Relaxed structures from a DFT study of the coherent interface of Cu(111) with two sheets of h-BN

They can include metastable forms and reference structures, such as a clean host or a free molecule. Learned potentials proposed many of the starting structures, and made any amorphous part.

A slab (B24Cu45N24), relaxed in r2SCAN+rVV10 with the first 24 atoms held:
93
Lattice="7.5523 4.3603 0 -7.5523 4.3603 0 0 0 23.8687" pbc="T T F"
N 1.25 0.723 17.892
B -1.268 2.176 17.892
B 1.25 2.176 17.892
B 3.767 2.176 17.892
N -2.526 2.903 17.892
N -0.009 2.903 17.892
N 2.509 2.903 17.892
N 5.026 2.903 17.892
B -5.044 4.356 17.892
B -2.526 4.356 17.892
B -0.009 4.356 17.892
B 2.509 4.356 17.892
B 5.026 4.356 17.892
B 7.543 4.356 17.892
N -3.785 5.083 17.892
N -1.268 5.083 17.892
N 1.25 5.083 17.892
N 3.767 5.083 17.892
N 6.285 5.083 17.892
B -1.268 6.536 17.892
B 1.25 6.536 17.892
B 3.767 6.536 17.892
N -0.009 7.263 17.892
N 2.509 7.263 17.892
Cu -1.276 2.172 5.664
Cu 1.251 2.185 5.664
Cu 3.766 2.185 5.664
Cu -5.044 4.363 5.676
Cu -2.534 4.351 5.664
Cu -0.015 4.353 5.676
Cu 2.509 4.364 5.696
Cu 5.032 4.353 5.676
Cu -1.259 6.533 5.664
Cu 1.257 6.532 5.696
Cu 3.76 6.532 5.696
Cu -0.001 8.711 5.664
Cu -0.009 1.449 7.686
Cu 2.509 1.473 7.697
Cu -3.796 3.628 7.711
Cu -1.288 3.618 7.697
Cu 1.245 3.64 7.711
Cu 3.772 3.64 7.711
Cu -2.526 5.81 7.686
Cu -0.002 5.801 7.711
Cu 5.02 5.801 7.711
Cu -1.247 7.978 7.697
Cu 1.261 7.989 7.711
Cu 2.509 5.81 7.765
Cu -0.01 2.909 9.716
Cu 5.028 2.909 9.716
Cu -6.296 5.081 9.716
Cu -3.792 5.081 9.716
Cu -1.263 5.078 9.716
Cu 6.28 5.078 9.716
Cu -2.575 2.875 9.768
Cu 2.509 2.959 9.768
Cu 1.266 5.092 9.827
Cu 3.751 5.092 9.827
Cu 0.04 7.235 9.768
Cu 2.509 7.244 9.827
Cu -1.28 2.152 11.715
Cu 1.236 2.199 11.715
Cu 3.782 2.199 11.715
Cu -0.084 4.313 11.713
Cu 5.101 4.313 11.713
Cu -7.534 4.357 11.715
Cu -5.044 4.443 11.713
Cu -2.553 4.357 11.715
Cu -1.255 6.512 11.715
B 1.25 0.723 14.599
N -1.269 2.176 14.617
N 1.25 2.177 14.617
N 3.767 2.177 14.617
B -2.53 2.901 14.606
B -0.009 2.903 14.599
B 2.509 2.907 14.606
B 5.026 2.903 14.599
N -5.044 4.354 14.6
N -2.527 4.355 14.617
N -0.007 4.357 14.6
N 2.509 4.357 14.612
N 5.024 4.357 14.6
N 7.544 4.355 14.617
B -3.785 5.083 14.599
B -1.268 5.083 14.599
B 1.254 5.085 14.602
B 3.764 5.085 14.602
B 6.285 5.083 14.599
N -1.266 6.536 14.617
N 1.251 6.536 14.612
N 3.766 6.536 14.612
B -0.005 7.261 14.606
B 2.509 7.259 14.602

A slab (B24Cu46N24), relaxed in r2SCAN+rVV10 with the first 24 atoms held:
94
Lattice="7.5523 4.3603 0 -7.5523 4.3603 0 0 0 23.8687" pbc="T T F"
B -1.246 2.17 17.892
B 1.272 2.17 17.892
N -2.504 2.897 17.892
N 0.013 2.897 17.892
N 2.531 2.897 17.892
B -5.022 4.351 17.892
B -2.504 4.351 17.892
B 0.013 4.351 17.892
B 2.531 4.351 17.892
B 5.048 4.351 17.892
N -6.281 5.077 17.892
N -3.763 5.077 17.892
N -1.246 5.077 17.892
N 1.272 5.077 17.892
N 3.789 5.077 17.892
N 6.307 5.077 17.892
B -3.763 6.531 17.892
B -1.246 6.531 17.892
B 1.272 6.531 17.892
B 3.789 6.531 17.892
N -2.504 7.258 17.892
N 0.013 7.258 17.892
N 2.531 7.258 17.892
B 0.013 8.711 17.892
Cu 1.264 2.166 5.548
Cu 0.014 4.343 5.548
Cu -5.02 4.352 5.538
Cu -2.506 4.352 5.538
Cu -1.238 6.526 5.548
Cu 0.012 8.703 5.548
Cu -1.255 2.161 5.551
Cu 2.533 4.343 5.566
Cu 5.045 4.343 5.566
Cu -3.763 6.533 5.556
Cu 1.281 6.522 5.551
Cu 3.789 6.525 5.559
Cu -0.004 1.434 7.579
Cu -3.763 3.63 7.571
Cu -1.253 3.619 7.569
Cu 1.269 3.616 7.586
Cu 3.789 3.62 7.614
Cu -5.029 5.809 7.572
Cu -2.497 5.809 7.572
Cu 0.03 5.794 7.579
Cu 2.541 5.79 7.598
Cu 5.038 5.79 7.598
Cu -1.243 7.976 7.586
Cu 1.279 7.979 7.569
Cu -2.51 2.88 9.605
Cu 0.015 2.894 9.605
Cu -6.289 5.076 9.592
Cu -3.763 5.09 9.592
Cu -1.237 5.076 9.592
Cu 2.536 7.24 9.605
Cu 0.011 7.254 9.605
Cu 2.532 2.92 9.655
Cu 5.046 2.92 9.655
Cu 3.789 5.045 9.721
Cu 1.31 5.055 9.656
Cu 6.269 5.055 9.656
Cu -3.763 2.242 11.607
Cu -1.247 2.184 11.604
Cu 1.256 2.155 11.601
Cu 0.02 4.347 11.607
Cu -5.035 4.361 11.615
Cu -2.491 4.361 11.615
Cu -3.763 6.49 11.596
Cu -1.23 6.515 11.601
Cu 1.273 6.544 11.604
Cu 0.006 8.707 11.607
N -3.763 2.172 14.557
N -1.246 2.173 14.578
N 1.272 2.174 14.578
B -5.022 2.901 14.564
B -2.504 2.901 14.564
B 0.013 2.9 14.567
B 2.53 2.903 14.56
N -7.54 4.354 14.578
N -5.022 4.354 14.591
N -2.505 4.354 14.591
N 0.014 4.354 14.578
N 2.531 4.354 14.567
N 5.048 4.354 14.567
B -6.28 5.081 14.572
B -3.763 5.081 14.57
B -1.246 5.081 14.572
B 1.274 5.079 14.565
B 3.789 5.077 14.556
B 6.304 5.079 14.565
N -3.763 6.536 14.56
N -1.246 6.535 14.578
N 1.273 6.533 14.578
B -2.504 7.264 14.56
B 0.014 7.26 14.567

A slab (B24Cu48N24), relaxed in r2SCAN+rVV10 with the first 24 atoms held:
96
Lattice="7.5523 4.3603 0 -7.5523 4.3603 0 0 0 23.8687" pbc="T T F"
B -0.012 0.007 17.892
N -2.529 1.461 17.892
N -0.012 1.461 17.892
N 2.506 1.461 17.892
B -3.788 2.187 17.892
B -1.271 2.187 17.892
B 1.247 2.187 17.892
B 3.764 2.187 17.892
N -6.305 3.641 17.892
N -3.788 3.641 17.892
N -1.271 3.641 17.892
N 1.247 3.641 17.892
N 3.764 3.641 17.892
N 6.282 3.641 17.892
B -5.047 4.368 17.892
B -2.529 4.368 17.892
B -0.012 4.368 17.892
B 2.506 4.368 17.892
B 5.023 4.368 17.892
N -2.529 5.821 17.892
N -0.012 5.821 17.892
N 2.506 5.821 17.892
B -1.271 6.548 17.892
B 1.247 6.548 17.892
Cu -1.271 0.734 5.148
Cu 1.247 0.734 5.148
Cu -5.047 2.914 5.148
Cu -2.529 2.914 5.148
Cu -0.012 2.914 5.148
Cu 2.506 2.914 5.148
Cu 5.023 2.914 5.148
Cu -3.788 5.094 5.148
Cu -1.271 5.094 5.148
Cu 1.247 5.094 5.148
Cu 3.764 5.094 5.148
Cu -0.012 7.275 5.148
Cu -0.012 0.007 7.183
Cu -3.788 2.187 7.183
Cu -1.271 2.187 7.183
Cu 1.247 2.187 7.183
Cu 3.764 2.187 7.183
Cu -5.047 4.368 7.183
Cu -2.529 4.368 7.183
Cu -0.012 4.368 7.183
Cu 2.506 4.368 7.183
Cu 5.023 4.368 7.183
Cu -1.271 6.548 7.183
Cu 1.247 6.548 7.183
Cu -2.529 1.461 9.225
Cu -0.012 1.461 9.225
Cu 2.506 1.461 9.225
Cu -6.305 3.641 9.225
Cu -3.788 3.641 9.225
Cu -1.271 3.641 9.225
Cu 1.247 3.641 9.225
Cu 3.764 3.641 9.225
Cu 6.282 3.641 9.225
Cu -2.529 5.821 9.225
Cu -0.012 5.821 9.225
Cu 2.506 5.821 9.225
Cu -1.271 0.734 11.259
Cu 1.247 0.734 11.259
Cu -5.047 2.914 11.259
Cu -2.529 2.914 11.259
Cu -0.012 2.914 11.259
Cu 2.506 2.914 11.259
Cu 5.023 2.914 11.259
Cu -3.788 5.094 11.259
Cu -1.271 5.094 11.259
Cu 1.247 5.094 11.259
Cu 3.764 5.094 11.259
Cu -0.012 7.275 11.259
N -0.012 0.007 14.594
B -2.529 1.461 14.589
B -0.012 1.461 14.589
B 2.506 1.461 14.589
N -3.788 2.187 14.594
N -1.271 2.187 14.594
N 1.247 2.187 14.594
N 3.764 2.187 14.594
B -6.305 3.641 14.589
B -3.788 3.641 14.589
B -1.271 3.641 14.589
B 1.247 3.641 14.589
B 3.764 3.641 14.589
B 6.282 3.641 14.589
N -5.047 4.368 14.594
N -2.529 4.368 14.594
N -0.012 4.368 14.594
N 2.506 4.368 14.594
N 5.023 4.368 14.594
B -2.529 5.821 14.589
B -0.012 5.821 14.589
B 2.506 5.821 14.589
N -1.271 6.548 14.594
N 1.247 6.548 14.594

A slab (B24Cu48N24), relaxed in r2SCAN+rVV10 with the first 24 atoms held:
96
Lattice="7.5523 4.3603 0 -7.5523 4.3603 0 0 0 23.8687" pbc="T T F"
N -1.236 0.714 17.892
B -3.753 2.167 17.892
B -1.236 2.167 17.892
B 1.281 2.167 17.892
N -5.012 2.894 17.892
N -2.495 2.894 17.892
N 0.023 2.894 17.892
N 2.54 2.894 17.892
B -7.53 4.348 17.892
B -5.012 4.348 17.892
B -2.495 4.348 17.892
B 0.023 4.348 17.892
B 2.54 4.348 17.892
B 5.058 4.348 17.892
N -6.271 5.074 17.892
N -3.753 5.074 17.892
N -1.236 5.074 17.892
N 1.281 5.074 17.892
N 3.799 5.074 17.892
B -3.753 6.528 17.892
B -1.236 6.528 17.892
B 1.281 6.528 17.892
N -2.495 7.255 17.892
N 0.023 7.255 17.892
Cu -3.753 2.167 5.144
Cu -1.236 2.167 5.144
Cu 1.281 2.167 5.144
Cu -7.53 4.348 5.144
Cu -5.012 4.348 5.144
Cu -2.495 4.348 5.144
Cu 0.023 4.348 5.144
Cu 2.54 4.348 5.144
Cu 5.058 4.348 5.144
Cu -3.753 6.528 5.144
Cu -1.236 6.528 5.144
Cu 1.281 6.528 5.144
Cu -2.495 1.441 7.179
Cu 0.023 1.441 7.179
Cu -6.271 3.621 7.179
Cu -3.753 3.621 7.179
Cu -1.236 3.621 7.179
Cu 1.281 3.621 7.179
Cu 3.799 3.621 7.179
Cu -5.012 5.801 7.179
Cu -2.495 5.801 7.179
Cu 0.023 5.801 7.179
Cu 2.54 5.801 7.179
Cu -1.236 7.981 7.179
Cu -1.236 0.714 9.225
Cu -5.012 2.894 9.225
Cu -2.495 2.894 9.225
Cu 0.023 2.894 9.225
Cu 2.54 2.894 9.225
Cu -6.271 5.074 9.225
Cu -3.753 5.074 9.225
Cu -1.236 5.074 9.225
Cu 1.281 5.074 9.225
Cu 3.799 5.074 9.225
Cu -2.495 7.255 9.225
Cu 0.023 7.255 9.225
Cu -2.495 1.441 11.265
Cu 0.023 1.441 11.265
Cu -6.271 3.621 11.265
Cu -3.753 3.621 11.265
Cu -1.236 3.621 11.265
Cu 1.281 3.621 11.265
Cu 3.799 3.621 11.265
Cu -5.012 5.801 11.265
Cu -2.495 5.801 11.265
Cu 0.023 5.801 11.265
Cu 2.54 5.801 11.265
Cu -1.236 7.981 11.265
B -1.236 0.714 14.594
N -3.753 2.167 14.599
N -1.236 2.167 14.599
N 1.281 2.167 14.599
B -5.012 2.894 14.594
B -2.495 2.894 14.594
B 0.023 2.894 14.594
B 2.54 2.894 14.594
N -7.53 4.348 14.599
N -5.012 4.348 14.599
N -2.495 4.348 14.599
N 0.023 4.348 14.599
N 2.54 4.348 14.599
N 5.058 4.348 14.599
B -6.271 5.074 14.594
B -3.753 5.074 14.594
B -1.236 5.074 14.594
B 1.281 5.074 14.594
B 3.799 5.074 14.594
N -3.753 6.528 14.599
N -1.236 6.528 14.599
N 1.281 6.528 14.599
B -2.495 7.255 14.594
B 0.023 7.255 14.594

A slab (B24Cu49N24), relaxed in r2SCAN+rVV10 with the first 24 atoms held:
97
Lattice="7.5523 4.3603 0 -7.5523 4.3603 0 0 0 23.8687" pbc="T T F"
B -1.242 2.158 17.892
B 1.275 2.158 17.892
N -2.501 2.885 17.892
N 0.016 2.885 17.892
N 2.534 2.885 17.892
B -5.019 4.338 17.892
B -2.501 4.338 17.892
B 0.016 4.338 17.892
B 2.534 4.338 17.892
B 5.051 4.338 17.892
N -6.277 5.065 17.892
N -3.76 5.065 17.892
N -1.242 5.065 17.892
N 1.275 5.065 17.892
N 3.792 5.065 17.892
N 6.31 5.065 17.892
B -3.76 6.518 17.892
B -1.242 6.518 17.892
B 1.275 6.518 17.892
B 3.792 6.518 17.892
N -2.501 7.245 17.892
N 0.016 7.245 17.892
N 2.534 7.245 17.892
B 0.016 8.699 17.892
Cu -2.499 2.886 4.699
Cu 0.016 2.881 4.683
Cu 2.532 2.886 4.699
Cu -6.279 5.059 4.71
Cu -3.765 5.069 4.71
Cu -1.246 5.067 4.683
Cu 1.278 5.067 4.683
Cu 3.797 5.069 4.71
Cu 6.311 5.059 4.71
Cu -2.507 7.247 4.71
Cu 0.016 7.243 4.699
Cu 2.54 7.247 4.71
Cu -3.748 2.165 6.75
Cu -1.24 2.151 6.727
Cu 1.272 2.151 6.727
Cu -2.506 4.344 6.727
Cu 0.016 4.338 6.705
Cu 2.538 4.344 6.727
Cu -3.771 6.525 6.75
Cu -1.25 6.519 6.727
Cu 1.282 6.519 6.727
Cu 0.016 8.685 6.75
Cu -5.019 4.338 6.761
Cu 5.051 4.338 6.761
Cu -1.245 3.61 8.741
Cu 1.277 3.61 8.741
Cu 0.016 5.794 8.741
Cu -2.489 1.437 8.804
Cu 0.016 1.417 8.775
Cu -3.749 3.619 8.804
Cu 3.782 3.619 8.804
Cu -5.031 5.797 8.804
Cu -2.513 5.799 8.775
Cu 2.546 5.799 8.775
Cu -1.244 7.959 8.804
Cu 1.276 7.959 8.804
Cu -5.004 2.89 10.842
Cu 0.016 2.853 10.764
Cu -6.28 5.05 10.842
Cu 6.313 5.05 10.842
Cu -3.772 5.075 10.842
Cu -1.27 5.081 10.764
Cu 1.302 5.081 10.764
Cu 3.804 5.075 10.842
Cu -2.516 7.25 10.842
Cu -2.483 2.895 10.854
Cu 2.516 2.895 10.854
Cu 0.016 7.225 10.854
Cu 0.016 4.338 12.583
N -1.245 2.154 14.62
N 1.278 2.154 14.62
B -2.504 2.883 14.603
B 0.016 2.86 14.616
B 2.537 2.883 14.603
N -5.019 4.338 14.591
N -2.506 4.338 14.62
N 0.016 4.338 14.604
N 2.538 4.338 14.62
N 5.051 4.338 14.591
B -6.276 5.06 14.591
B -3.765 5.066 14.591
B -1.264 5.078 14.616
B 1.297 5.078 14.616
B 3.797 5.066 14.591
B 6.309 5.06 14.591
N -3.76 6.519 14.594
N -1.245 6.523 14.62
N 1.277 6.523 14.62
N 3.793 6.519 14.594
B -2.505 7.248 14.591
B 0.016 7.248 14.603
B 2.537 7.248 14.591
N 0.016 8.698 14.594

A slab (B24Cu50N24), relaxed in r2SCAN+rVV10 with the first 24 atoms held:
98
Lattice="7.5523 4.3603 0 -7.5523 4.3603 0 0 0 23.8687" pbc="T T F"
B -1.242 2.165 17.892
B 1.275 2.165 17.892
N -2.501 2.892 17.892
N 0.016 2.892 17.892
N 2.534 2.892 17.892
B -5.018 4.345 17.892
B -2.501 4.345 17.892
B 0.016 4.345 17.892
B 2.534 4.345 17.892
B 5.051 4.345 17.892
N -6.277 5.072 17.892
N -3.76 5.072 17.892
N -1.242 5.072 17.892
N 1.275 5.072 17.892
N 3.793 5.072 17.892
N 6.31 5.072 17.892
B -3.76 6.526 17.892
B -1.242 6.526 17.892
B 1.275 6.526 17.892
B 3.793 6.526 17.892
N -2.501 7.252 17.892
N 0.016 7.252 17.892
N 2.534 7.252 17.892
B 0.016 8.706 17.892
Cu 2.527 2.853 4.527
Cu -6.271 5.03 4.542
Cu -3.758 5.026 4.518
Cu -1.244 5.026 4.518
Cu 1.269 5.03 4.542
Cu 3.787 5.029 4.541
Cu 6.315 5.029 4.541
Cu -2.501 7.212 4.504
Cu 0.023 7.214 4.527
Cu -2.501 2.838 4.552
Cu 0.012 2.846 4.553
Cu 2.539 7.206 4.553
Cu -3.762 6.486 6.539
Cu -1.24 6.486 6.539
Cu -1.243 2.112 6.606
Cu 1.273 2.126 6.585
Cu -5.006 4.302 6.574
Cu -2.501 4.292 6.56
Cu 0.004 4.302 6.574
Cu 2.521 4.307 6.576
Cu 5.051 4.304 6.557
Cu 1.278 6.486 6.585
Cu 3.793 6.472 6.606
Cu 0.03 8.668 6.576
Cu -3.75 3.571 8.635
Cu -1.252 3.571 8.635
Cu 1.254 3.587 8.626
Cu 3.786 3.58 8.585
Cu -5.011 5.76 8.604
Cu -2.501 5.753 8.565
Cu 0.009 5.76 8.604
Cu -1.235 7.94 8.585
Cu 1.297 7.947 8.626
Cu 0.026 1.389 8.656
Cu 2.524 5.749 8.656
Cu 5.051 5.733 8.659
Cu 2.49 2.873 10.625
Cu -2.501 7.232 10.581
Cu 0.06 7.234 10.625
Cu -2.501 2.825 10.692
Cu 0.002 2.844 10.692
Cu -6.25 5.043 10.709
Cu -3.754 5.011 10.656
Cu -1.248 5.011 10.656
Cu 1.248 5.043 10.709
Cu 3.779 5.015 10.712
Cu 6.324 5.015 10.712
Cu 2.548 7.204 10.692
Cu 3.785 2.203 12.479
Cu -1.235 6.563 12.479
B -1.24 0.715 14.608
N -1.243 2.163 14.612
N 1.27 2.163 14.625
B -2.501 2.883 14.605
B 0.013 2.887 14.607
B 2.511 2.901 14.597
N -5.021 4.34 14.62
N -2.501 4.338 14.628
N 0.019 4.34 14.62
N 2.532 4.347 14.621
N 5.051 4.35 14.626
B -3.763 5.048 14.596
B -1.239 5.048 14.596
B -6.277 5.071 14.61
B 1.275 5.071 14.61
B 3.79 5.076 14.608
N -3.767 6.523 14.567
N -1.235 6.523 14.567
N 1.28 6.523 14.625
N 3.793 6.523 14.612
B 2.537 7.248 14.607
B -2.501 7.27 14.563
B 0.04 7.262 14.597
N 0.018 8.708 14.621

A slab (B24Cu46N24), relaxed in r2SCAN+rVV10 with the first 24 atoms held:
94
Lattice="7.5523 4.3603 0 -7.5523 4.3603 0 0 0 23.8687" pbc="T T F"
B -1.251 2.17 17.892
B 1.266 2.17 17.892
N -2.51 2.897 17.892
N 0.008 2.897 17.892
N 2.525 2.897 17.892
B -5.027 4.351 17.892
B -2.51 4.351 17.892
B 0.008 4.351 17.892
B 2.525 4.351 17.892
B 5.042 4.351 17.892
N -6.286 5.077 17.892
N -3.769 5.077 17.892
N -1.251 5.077 17.892
N 1.266 5.077 17.892
N 3.784 5.077 17.892
N 6.301 5.077 17.892
B -3.769 6.531 17.892
B -1.251 6.531 17.892
B 1.266 6.531 17.892
B 3.784 6.531 17.892
N -2.51 7.258 17.892
N 0.008 7.258 17.892
N 2.525 7.258 17.892
B 0.008 8.711 17.892
Cu -1.249 6.495 5.548
Cu 1.264 6.495 5.548
Cu -1.248 2.126 5.577
Cu 1.264 2.126 5.577
Cu -5.019 4.31 5.559
Cu -2.501 4.305 5.561
Cu 0.008 4.309 5.57
Cu 2.516 4.305 5.561
Cu 5.034 4.31 5.559
Cu -3.77 6.487 5.559
Cu 3.785 6.487 5.559
Cu 0.008 8.677 5.566
Cu 0.008 1.404 7.624
Cu -3.751 3.578 7.59
Cu -1.241 3.574 7.609
Cu 1.256 3.574 7.609
Cu 3.766 3.578 7.59
Cu -5.025 5.76 7.598
Cu -2.502 5.763 7.58
Cu 0.008 5.774 7.581
Cu 2.518 5.763 7.58
Cu 5.04 5.76 7.598
Cu -1.259 7.953 7.583
Cu 1.274 7.953 7.583
Cu -3.77 5.04 9.618
Cu -1.245 5.025 9.617
Cu 1.261 5.025 9.617
Cu 3.786 5.04 9.618
Cu -2.518 7.222 9.605
Cu 0.008 7.235 9.604
Cu 2.533 7.222 9.605
Cu -2.472 2.841 9.669
Cu 0.008 2.831 9.732
Cu 2.487 2.841 9.669
Cu -6.288 5.065 9.667
Cu 6.303 5.065 9.667
Cu -5.012 4.302 11.615
Cu -2.509 4.332 11.618
Cu 2.524 4.332 11.618
Cu 5.027 4.302 11.615
Cu 0.008 4.389 11.62
Cu -3.775 6.494 11.622
Cu -1.264 6.508 11.63
Cu 1.279 6.508 11.63
Cu 3.79 6.494 11.622
Cu 0.008 8.636 11.609
N -1.251 2.153 14.596
N 1.266 2.153 14.596
B -2.507 2.879 14.593
B 0.008 2.877 14.586
B 2.523 2.879 14.593
N -5.027 4.334 14.604
N -2.509 4.333 14.604
N 0.008 4.332 14.586
N 2.524 4.333 14.604
N 5.042 4.334 14.604
B -6.285 5.063 14.588
B -3.768 5.06 14.594
B -1.251 5.061 14.591
B 1.266 5.061 14.591
B 3.783 5.06 14.594
B 6.3 5.063 14.588
N -3.769 6.514 14.604
N -1.251 6.514 14.617
N 1.266 6.514 14.617
N 3.784 6.514 14.604
B -2.51 7.241 14.598
B 0.008 7.241 14.597
B 2.525 7.241 14.598
N 0.008 8.696 14.587

A slab (B24Cu46N24), relaxed in r2SCAN+rVV10 with the first 24 atoms held:
94
Lattice="7.5523 4.3603 0 -7.5523 4.3603 0 0 0 23.8687" pbc="T T F"
B -1.246 2.17 17.892
B 1.272 2.17 17.892
N -2.504 2.897 17.892
N 0.013 2.897 17.892
N 2.531 2.897 17.892
B -5.022 4.35 17.892
B -2.504 4.35 17.892
B 0.013 4.35 17.892
B 2.531 4.35 17.892
B 5.048 4.35 17.892
N -6.28 5.077 17.892
N -3.763 5.077 17.892
N -1.246 5.077 17.892
N 1.272 5.077 17.892
N 3.789 5.077 17.892
N 6.307 5.077 17.892
B -3.763 6.53 17.892
B -1.246 6.53 17.892
B 1.272 6.53 17.892
B 3.789 6.53 17.892
N -2.504 7.257 17.892
N 0.013 7.257 17.892
N 2.531 7.257 17.892
B 0.013 8.711 17.892
Cu -3.765 2.174 5.592
Cu -1.246 2.17 5.582
Cu 1.274 2.174 5.592
Cu -2.509 4.35 5.592
Cu 0.017 4.35 5.592
Cu 5.05 4.347 5.592
Cu -5.028 4.354 5.601
Cu 2.536 4.354 5.601
Cu -3.763 6.53 5.597
Cu -1.246 6.524 5.601
Cu 1.272 6.53 5.597
Cu 0.011 8.707 5.592
Cu 0.014 1.443 7.612
Cu -3.773 3.629 7.627
Cu -1.246 3.625 7.612
Cu 1.282 3.629 7.627
Cu 3.797 3.622 7.632
Cu -5.024 5.811 7.632
Cu -2.51 5.798 7.632
Cu 0.019 5.798 7.632
Cu 2.533 5.811 7.632
Cu 5.047 5.803 7.612
Cu -1.246 7.972 7.627
Cu 1.265 7.982 7.632
Cu -2.512 2.901 9.637
Cu 0.021 2.901 9.637
Cu 6.307 5.068 9.637
Cu 2.553 2.892 9.694
Cu -6.272 5.072 9.663
Cu -3.77 5.099 9.694
Cu -1.246 5.087 9.663
Cu 1.279 5.099 9.694
Cu 3.781 5.072 9.663
Cu -2.52 7.24 9.694
Cu 0.029 7.24 9.694
Cu 2.508 7.252 9.694
Cu -3.751 2.172 11.649
Cu 1.259 2.172 11.649
Cu -2.5 4.339 11.649
Cu 0.008 4.339 11.649
Cu -7.547 4.36 11.649
Cu 5.056 4.36 11.649
Cu -1.246 2.17 11.657
Cu -5.024 4.352 11.652
Cu 2.533 4.352 11.652
Cu -1.246 6.528 11.652
N -1.246 2.17 14.625
N 1.273 2.17 14.608
B -2.505 2.897 14.604
B 0.013 2.897 14.604
B 2.533 2.895 14.59
N 5.048 4.349 14.608
N -5.022 4.35 14.588
N -2.505 4.351 14.608
N 0.014 4.351 14.608
N 2.531 4.35 14.588
B -6.281 5.077 14.589
B -3.763 5.079 14.59
B -1.246 5.076 14.589
B 1.272 5.079 14.59
B 3.79 5.077 14.589
B 6.307 5.077 14.604
N -3.763 6.53 14.603
N -1.246 6.53 14.588
N 1.272 6.53 14.603
N 3.788 6.531 14.608
B -2.506 7.256 14.59
B 0.015 7.256 14.59
B 2.528 7.256 14.59
N 0.013 8.71 14.608

A slab (B24Cu47N24), relaxed in r2SCAN+rVV10 with the first 24 atoms held:
95
Lattice="7.5523 4.3603 0 -7.5523 4.3603 0 0 0 23.8687" pbc="T T F"
B -1.245 2.161 17.892
B 1.273 2.161 17.892
N -2.503 2.888 17.892
N 0.014 2.888 17.892
N 2.531 2.888 17.892
B -5.021 4.342 17.892
B -2.503 4.342 17.892
B 0.014 4.342 17.892
B 2.531 4.342 17.892
B 5.049 4.342 17.892
N -6.28 5.068 17.892
N -3.762 5.068 17.892
N -1.245 5.068 17.892
N 1.273 5.068 17.892
N 3.79 5.068 17.892
N 6.308 5.068 17.892
B -3.762 6.522 17.892
B -1.245 6.522 17.892
B 1.273 6.522 17.892
B 3.79 6.522 17.892
N -2.503 7.248 17.892
N 0.014 7.248 17.892
N 2.531 7.248 17.892
B 0.014 8.702 17.892
Cu -2.508 2.886 5.449
Cu 0.012 2.886 5.447
Cu 2.531 2.891 5.447
Cu -6.276 5.067 5.447
Cu -3.762 5.071 5.448
Cu -1.248 5.067 5.447
Cu 1.27 5.067 5.448
Cu 3.79 5.073 5.449
Cu 6.31 5.067 5.448
Cu 0.017 7.246 5.447
Cu 2.536 7.246 5.449
Cu -2.503 7.252 5.447
Cu -1.251 2.158 7.48
Cu 1.273 2.161 7.477
Cu -5.015 4.338 7.48
Cu -2.509 4.338 7.48
Cu 0.009 4.339 7.478
Cu 2.532 4.348 7.48
Cu 5.049 4.348 7.48
Cu -3.762 6.527 7.478
Cu -1.245 6.522 7.477
Cu 1.279 6.519 7.48
Cu 3.79 6.522 7.494
Cu 0.019 8.699 7.478
Cu 0.01 1.435 9.513
Cu -1.255 3.609 9.522
Cu 1.275 3.618 9.513
Cu 3.79 3.627 9.522
Cu -5.019 5.791 9.513
Cu -2.505 5.791 9.513
Cu 0.018 5.795 9.513
Cu -1.247 7.979 9.513
Cu 1.283 7.969 9.522
Cu -3.762 3.591 9.563
Cu 2.552 5.807 9.563
Cu 5.028 5.807 9.563
Cu -1.231 2.163 11.532
Cu 1.273 2.161 11.548
Cu 0.016 4.343 11.544
Cu 2.526 4.329 11.532
Cu 5.055 4.329 11.532
Cu -5.029 4.353 11.532
Cu -2.495 4.353 11.532
Cu -3.762 6.519 11.544
Cu -1.245 6.522 11.548
Cu 1.259 6.523 11.532
Cu 0.012 8.703 11.544
N -1.245 2.161 14.592
N 1.273 2.161 14.605
B -2.505 2.887 14.584
B 0.014 2.888 14.593
B 2.532 2.888 14.593
N -5.021 4.341 14.592
N -2.504 4.341 14.592
N 0.014 4.341 14.606
N 2.532 4.342 14.592
N 5.049 4.342 14.592
B -6.28 5.068 14.593
B -3.762 5.069 14.588
B -1.245 5.068 14.593
B 1.272 5.068 14.588
B 3.79 5.07 14.584
B 6.308 5.068 14.588
N -3.762 6.522 14.606
N -1.245 6.522 14.605
N 1.273 6.522 14.592
N 3.79 6.522 14.591
B -2.504 7.248 14.593
B 0.014 7.249 14.593
B 2.533 7.247 14.584
N 0.014 8.702 14.606
